Relaxed structures: P63/mmc WSe2(0001) on Fdd2 PdF4(110)

4 cells of WSe2(0001) on 1 of PdF4(110), with [1-100] along [001]; the film is strained by −0.7% and −2.2% in the plane and +1.1% along its normal. The learned potential PET-MAD placed the film on the substrate, for up to three pairs of terminations. DFT then relaxed up to 6 Å on each side of the interface, with the rest of the substrate held and the rest of the film rigid, and the same atoms of each slab alone.

The interface (56 F, 14 Pd, 32 Se and 16 W atoms), relaxed in r2SCAN+rVV10:
118
Lattice="5.5862 0 0 0 6.555 0 0 0 64" pbc="T T F"
F 5.558 5.592 7.627
F 0.202 2.624 8.054
F 1.391 0.596 9.322
F 4.187 0.557 9.274
Pd 1.308 2.524 9.513
Pd 5.474 5.806 9.456
F 4.205 4.477 9.61
F 1.379 4.456 9.658
F 0.026 2.358 10.833
F 2.751 2.415 10.895
F 5.54 6.055 11.443
F 2.829 6.071 11.488
F 1.425 3.988 12.626
F 4.183 4.016 12.626
Pd 2.697 2.67 12.821
Pd 4.101 5.946 12.814
F 1.429 1.347 13.009
F 4.187 1.323 12.982
F 0.002 5.831 14.17
F 2.838 5.821 14.162
F 2.795 2.927 14.743
F 0.045 2.937 14.752
F 1.398 0.868 15.918
F 4.235 0.86 15.909
Pd 1.314 2.8 16.094
Pd 5.503 6.078 16.094
F 1.398 4.732 16.27
F 4.235 4.741 16.28
F 0.045 2.663 17.437
F 2.795 2.673 17.445
F 0.002 6.324 18.019
F 2.838 6.334 18.027
F 1.442 4.256 19.184
F 4.191 4.265 19.194
Pd 2.71 2.919 19.37
Pd 4.107 6.197 19.37
F 4.191 1.574 19.546
F 1.442 1.583 19.555
F 0.002 6.07 20.721
F 2.838 6.06 20.712
F 0.045 3.176 21.302
F 2.795 3.166 21.294
F 1.398 1.107 22.469
F 4.235 1.098 22.459
Pd 1.314 3.039 22.645
Pd 5.503 6.316 22.645
F 1.398 4.971 22.821
F 4.235 4.979 22.831
F 0.045 2.902 23.988
F 2.795 2.912 23.996
F 0.002 0.008 24.57
F 2.838 0.018 24.578
F 1.45 4.5 25.722
F 4.195 4.514 25.729
Pd 2.716 3.171 25.904
Pd 4.106 6.443 25.924
F 4.184 1.817 26.121
F 1.439 1.855 26.127
F 2.859 6.305 27.281
F 5.54 6.323 27.314
F 2.792 3.444 27.817
F 5.58 3.505 27.915
F 1.463 1.37 29.017
Pd 1.377 3.31 29.196
Pd 5.585 0.027 29.273
F 4.291 1.361 29.254
F 1.491 5.245 29.407
F 4.303 5.282 29.632
F 0.38 3.207 30.783
F 0.242 0.262 31.121
Se 3.971 0.1 33.174
Se 1.213 1.741 33.192
Se 3.993 3.376 33.16
Se 1.209 5.015 33.178
W 2.12 0.096 34.877
W 4.918 1.735 34.854
W 2.13 3.381 34.871
W 4.918 5.019 34.851
Se 3.998 0.099 36.542
Se 1.196 1.742 36.547
Se 4.002 3.378 36.537
Se 1.193 5.013 36.549
Se 0.317 0.097 39.886
Se 3.11 1.736 39.886
Se 0.317 3.374 39.886
Se 3.11 5.013 39.886
W 2.186 0.097 41.569
W 4.979 1.736 41.569
W 2.186 3.375 41.569
W 4.979 5.014 41.569
Se 0.318 0.098 43.253
Se 3.111 1.736 43.253
Se 0.318 3.375 43.253
Se 3.111 5.014 43.253
Se 2.179 0.098 46.501
Se 4.972 1.737 46.501
Se 2.179 3.376 46.501
Se 4.972 5.014 46.501
W 0.311 0.098 48.183
W 3.104 1.736 48.183
W 0.311 3.375 48.183
W 3.104 5.014 48.183
Se 2.177 0.098 49.866
Se 4.971 1.736 49.866
Se 2.177 3.375 49.866
Se 4.971 5.014 49.866
Se 0.314 0.092 53.182
Se 3.107 1.731 53.182
Se 0.314 3.37 53.182
Se 3.107 5.009 53.182
W 2.184 0.094 54.86
W 4.977 1.733 54.86
W 2.184 3.371 54.86
W 4.977 5.01 54.86
Se 0.313 0.094 56.542
Se 3.106 1.733 56.542
Se 0.313 3.371 56.542
Se 3.106 5.01 56.542

The strained slab of P63/mmc WSe2(0001) alone (32 Se and 16 W atoms), relaxed in r2SCAN+rVV10:
48
Lattice="5.5862 0 0 0 6.555 0 0 0 38.4" pbc="T T F"
Se 4.041 0.098 7.524
Se 1.248 1.736 7.524
Se 4.041 3.375 7.524
Se 1.248 5.014 7.524
W 2.173 0.098 9.206
W 4.966 1.736 9.206
W 2.173 3.375 9.206
W 4.966 5.014 9.206
Se 4.041 0.098 10.886
Se 1.248 1.736 10.887
Se 4.041 3.375 10.886
Se 1.248 5.014 10.887
Se 0.33 0.095 14.163
Se 3.123 1.734 14.163
Se 0.33 3.373 14.163
Se 3.123 5.012 14.163
W 2.198 0.096 15.846
W 4.991 1.735 15.846
W 2.198 3.373 15.846
W 4.991 5.012 15.846
Se 0.33 0.096 17.53
Se 3.123 1.735 17.53
Se 0.33 3.374 17.53
Se 3.123 5.013 17.53
Se 2.191 0.097 20.778
Se 4.984 1.735 20.778
Se 2.191 3.374 20.778
Se 4.984 5.013 20.778
W 0.323 0.096 22.46
W 3.116 1.735 22.46
W 0.323 3.374 22.46
W 3.116 5.012 22.46
Se 2.19 0.096 24.143
Se 4.983 1.735 24.143
Se 2.19 3.374 24.143
Se 4.983 5.012 24.143
Se 0.327 0.091 27.459
Se 3.12 1.73 27.459
Se 0.327 3.369 27.459
Se 3.12 5.007 27.459
W 2.196 0.092 29.137
W 4.989 1.731 29.137
W 2.196 3.37 29.137
W 4.989 5.009 29.137
Se 0.326 0.092 30.819
Se 3.119 1.731 30.819
Se 0.326 3.37 30.819
Se 3.119 5.009 30.819
